Relaxed structures: P63mc MgTe(10-10) on Fm-3m Xe(111)

2 cells of MgTe(10-10) on 4 of Xe(111), with [1-213] along [10-1]; the film is strained by +0.8% and −5.0% in the plane and +2.1% along its normal. The learned potential PET-MAD placed the film on the substrate, for up to three pairs of terminations. DFT then relaxed up to 6 Å on each side of the interface, with the rest of the substrate held and the rest of the film rigid, and the same atoms of each slab alone.

The interface (20 Mg, 20 Te and 24 Xe atoms), relaxed in r2SCAN+rVV10:
64
Lattice="8.6563 0 0 -4.3282 7.4966 0 0 0 53.76" pbc="T T F"
Xe 2.156 1.24 7.176
Xe 6.484 1.24 7.176
Xe -0.009 4.989 7.176
Xe 4.32 4.989 7.176
Xe -0.012 2.498 10.789
Xe 4.316 2.498 10.789
Xe -2.176 6.246 10.789
Xe 2.152 6.246 10.789
Xe 0 0 14.4
Xe 4.328 0 14.4
Xe -2.164 3.748 14.4
Xe 2.164 3.748 14.4
Xe 2.164 1.249 17.933
Xe 6.492 1.249 17.933
Xe 0 4.998 17.933
Xe 4.328 4.998 17.933
Xe 4.311 2.438 21.383
Xe -2.18 6.18 21.382
Xe 0.031 2.411 21.811
Xe 2.187 6.169 21.782
Xe 3.879 0.123 24.9
Xe 6.033 3.882 24.903
Xe 8.189 0.126 25.964
Xe 1.697 3.874 25.973
Te 4.78 2.046 28.554
Te -1.712 5.794 28.554
Mg 6.98 0.775 29.349
Mg 0.487 4.524 29.349
Mg 3.091 0.522 30.078
Mg 5.255 4.27 30.078
Te 0.622 1.947 30.235
Te 2.786 5.695 30.235
Te 3.875 0.06 32.754
Te 6.039 3.808 32.754
Mg -0.21 2.417 32.867
Mg 1.954 6.165 32.867
Te 8.233 0.041 34.248
Mg 4.151 2.4 34.204
Te 1.741 3.789 34.248
Mg -2.341 6.148 34.204
Te 4.988 1.915 36.818
Te -1.504 5.663 36.818
Mg 7.398 0.525 36.862
Mg 0.905 4.274 36.862
Mg 3.069 0.526 38.229
Mg 5.233 4.274 38.229
Te 0.659 1.915 38.273
Te 2.823 5.663 38.273
Te 3.906 0.041 40.843
Te 6.07 3.789 40.843
Mg -0.177 2.4 40.887
Mg 1.987 6.148 40.887
Mg 4.107 2.423 42.198
Mg -2.385 6.171 42.198
Te 8.199 0.062 42.344
Te 1.707 3.81 42.344
Te 4.936 1.951 44.826
Te -1.556 5.699 44.826
Mg 7.401 0.521 45.041
Mg 0.909 4.269 45.041
Mg 2.584 0.81 45.621
Mg 4.748 4.558 45.621
Te 0.437 2.04 46.573
Te 2.602 5.789 46.573

The strained slab of P63mc MgTe(10-10) alone (20 Mg and 20 Te atoms), relaxed in r2SCAN+rVV10:
40
Lattice="8.6563 0 0 -4.3282 7.4966 0 0 0 32" pbc="T T F"
Te 4.764 2.032 6.972
Te -1.729 5.782 6.972
Mg 6.91 0.803 7.925
Mg 0.417 4.553 7.925
Mg 3.069 0.516 8.503
Mg 5.234 4.263 8.502
Te 0.605 1.946 8.72
Te 2.769 5.693 8.721
Te 3.867 0.056 11.202
Te 6.031 3.804 11.202
Mg -0.226 2.417 11.348
Mg 1.938 6.166 11.348
Te 8.232 0.034 12.703
Mg 4.149 2.393 12.659
Te 1.74 3.782 12.703
Mg -2.343 6.141 12.659
Mg 7.396 0.518 15.317
Te 4.986 1.908 15.273
Mg 0.903 4.267 15.317
Te -1.506 5.656 15.273
Mg 3.067 0.519 16.684
Te 0.657 1.908 16.728
Mg 5.231 4.267 16.684
Te 2.821 5.656 16.728
Te 3.904 0.034 19.298
Mg -0.179 2.393 19.342
Te 6.068 3.782 19.298
Mg 1.986 6.141 19.342
Mg 4.105 2.416 20.654
Mg -2.387 6.164 20.654
Te 8.197 0.055 20.8
Te 1.705 3.803 20.8
Te 4.934 1.944 23.281
Te -1.558 5.692 23.281
Mg 7.4 0.514 23.497
Mg 0.907 4.262 23.497
Mg 2.583 0.803 24.076
Mg 4.747 4.551 24.076
Te 0.436 2.033 25.028
Te 2.6 5.781 25.028
